Relaxed surfaces of Hf4Ti10N15 (P4/n)

Miller indices refer to the conventional cell with roughly a = 6.8 Å, c = 13.0 Å. A slab's termination, or an adsorbate's site, needn't be the most stable one. Unless it was free, the lattice is the bulk crystal's, which may come from another functional.

A (001) slab with H added as an adsorbate (1 H, 8 Hf, 30 N and 20 Ti atoms), relaxed in RPBE with the first 29 atoms held:
59
Lattice="6.9103 0 0 0 6.9103 0 0 0 25.8755" pbc="T T F"
N 5.183 5.183 6.201
N 3.922 1.022 6.325
N 6.443 2.434 6.325
N 2.434 3.922 6.325
N 1.022 6.443 6.325
Hf 6.009 0.372 6.382
Hf 4.357 3.083 6.382
Hf 0.372 4.357 6.382
Hf 3.083 6.009 6.382
N 5.901 0.324 8.475
Ti 3.692 1.116 8.533
Ti 6.673 2.339 8.533
N 4.464 3.132 8.475
Ti 2.339 3.692 8.533
N 0.324 4.464 8.475
N 3.132 5.901 8.475
Ti 1.116 6.673 8.533
N 1.728 1.728 8.573
Ti 5.183 5.183 8.557
Ti 5.925 0.363 10.604
N 3.808 1.035 10.637
N 6.557 2.42 10.637
Ti 4.44 3.092 10.604
N 2.42 3.808 10.637
Ti 0.363 4.44 10.604
N 5.183 5.183 10.605
Ti 3.092 5.925 10.604
N 1.035 6.557 10.637
Ti 1.728 1.728 10.719
N 5.87 0.35 12.741
Ti 2.438 3.81 12.728
N 0.349 4.491 12.733
Ti 5.193 5.184 12.663
Ti 3.808 1.01 12.778
N 1.728 1.731 12.774
Ti 6.562 2.447 12.77
N 4.489 3.105 12.752
N 3.103 5.877 12.753
Ti 0.998 6.553 12.778
Ti 5.786 0.235 14.845
Ti 1.782 1.814 14.833
N 5.181 5.181 14.799
N 3.782 1.006 14.896
N 6.578 2.447 14.9
Ti 4.51 3.233 14.887
N 2.438 3.787 14.871
Ti 0.29 4.534 14.854
Ti 3.168 5.739 14.873
N 1.001 6.584 14.895
N 5.892 0.478 17.038
Hf 3.827 0.902 16.992
Hf 6.554 2.561 16.989
N 4.476 2.999 16.972
N 0.507 4.47 16.995
N 2.989 5.895 16.991
Hf 0.897 6.539 16.977
N 1.736 1.737 17.126
Hf 2.582 3.847 17.379
H 2.549 3.851 19.282

A (001) slab with H added as an adsorbate (1 H, 8 Hf, 30 N and 20 Ti atoms), relaxed in RPBE with the first 29 atoms held:
59
Lattice="6.9103 0 0 0 6.9103 0 0 0 25.8755" pbc="T T F"
N 5.183 5.183 6.201
N 3.922 1.022 6.325
N 6.443 2.434 6.325
N 2.434 3.922 6.325
N 1.022 6.443 6.325
Hf 6.009 0.372 6.382
Hf 4.357 3.083 6.382
Hf 0.372 4.357 6.382
Hf 3.083 6.009 6.382
N 5.901 0.324 8.475
Ti 3.692 1.116 8.533
Ti 6.673 2.339 8.533
N 4.464 3.132 8.475
Ti 2.339 3.692 8.533
N 0.324 4.464 8.475
N 3.132 5.901 8.475
Ti 1.116 6.673 8.533
N 1.728 1.728 8.573
Ti 5.183 5.183 8.557
Ti 5.925 0.363 10.604
N 3.808 1.035 10.637
N 6.557 2.42 10.637
Ti 4.44 3.092 10.604
N 2.42 3.808 10.637
Ti 0.363 4.44 10.604
N 5.183 5.183 10.605
Ti 3.092 5.925 10.604
N 1.035 6.557 10.637
Ti 1.728 1.728 10.719
N 5.871 0.347 12.725
N 4.494 3.104 12.738
N 0.35 4.492 12.736
Ti 5.18 5.185 12.665
N 3.106 5.872 12.731
Ti 3.806 1.006 12.771
N 1.725 1.729 12.769
Ti 6.553 2.456 12.788
Ti 2.456 3.81 12.774
Ti 1.007 6.548 12.774
Ti 5.802 0.231 14.787
Ti 1.708 1.749 14.812
Ti 4.582 3.225 14.835
Ti 0.232 4.554 14.834
N 5.185 5.188 14.823
Ti 3.224 5.798 14.818
N 3.783 1.022 14.891
N 6.571 2.417 14.932
N 2.443 3.787 14.899
N 1.017 6.578 14.894
Hf 3.761 0.964 16.969
Hf 6.55 2.564 17.024
Hf 2.566 3.843 16.986
Hf 0.981 6.511 16.969
N 4.477 2.982 17.097
N 0.453 4.467 17.105
N 3.003 5.907 17.106
N 1.716 1.729 17.166
N 5.861 0.396 17.273
H 5.581 6.372 17.623

A (001) slab (8 Hf, 30 N and 20 Ti atoms), relaxed in RPBE with the first 29 atoms held:
58
Lattice="6.9103 0 0 0 6.9103 0 0 0 25.8755" pbc="T T F"
N 5.183 5.183 6.201
N 3.922 1.022 6.325
N 6.443 2.434 6.325
N 2.434 3.922 6.325
N 1.022 6.443 6.325
Hf 6.009 0.372 6.382
Hf 4.357 3.083 6.382
Hf 0.372 4.357 6.382
Hf 3.083 6.009 6.382
N 5.901 0.324 8.475
Ti 3.692 1.116 8.533
Ti 6.673 2.339 8.533
N 4.464 3.132 8.475
Ti 2.339 3.692 8.533
N 0.324 4.464 8.475
N 3.132 5.901 8.475
Ti 1.116 6.673 8.533
N 1.728 1.728 8.573
Ti 5.183 5.183 8.557
Ti 5.925 0.363 10.604
N 3.808 1.035 10.637
N 6.557 2.42 10.637
Ti 4.44 3.092 10.604
N 2.42 3.808 10.637
Ti 0.363 4.44 10.604
N 5.183 5.183 10.605
Ti 3.092 5.925 10.604
N 1.035 6.557 10.637
Ti 1.728 1.728 10.719
N 5.874 0.352 12.737
N 4.491 3.104 12.737
N 0.352 4.491 12.737
Ti 5.183 5.182 12.657
N 3.103 5.874 12.737
Ti 3.813 0.997 12.772
N 1.728 1.727 12.769
Ti 6.553 2.458 12.77
Ti 2.458 3.813 12.771
Ti 0.996 6.553 12.771
Ti 5.794 0.234 14.842
Ti 1.726 1.727 14.82
Ti 4.572 3.22 14.843
Ti 0.238 4.571 14.843
N 5.182 5.183 14.803
Ti 3.218 5.796 14.841
N 3.778 1.008 14.897
N 6.587 2.446 14.897
N 2.446 3.78 14.896
N 1.01 6.586 14.897
Hf 3.828 0.901 16.989
Hf 6.538 2.553 16.988
N 4.477 2.989 17.043
Hf 2.553 3.828 16.988
N 0.465 4.478 17.043
Hf 0.903 6.538 16.989
N 5.889 0.467 17.05
N 2.988 5.888 17.051
N 1.728 1.729 17.171
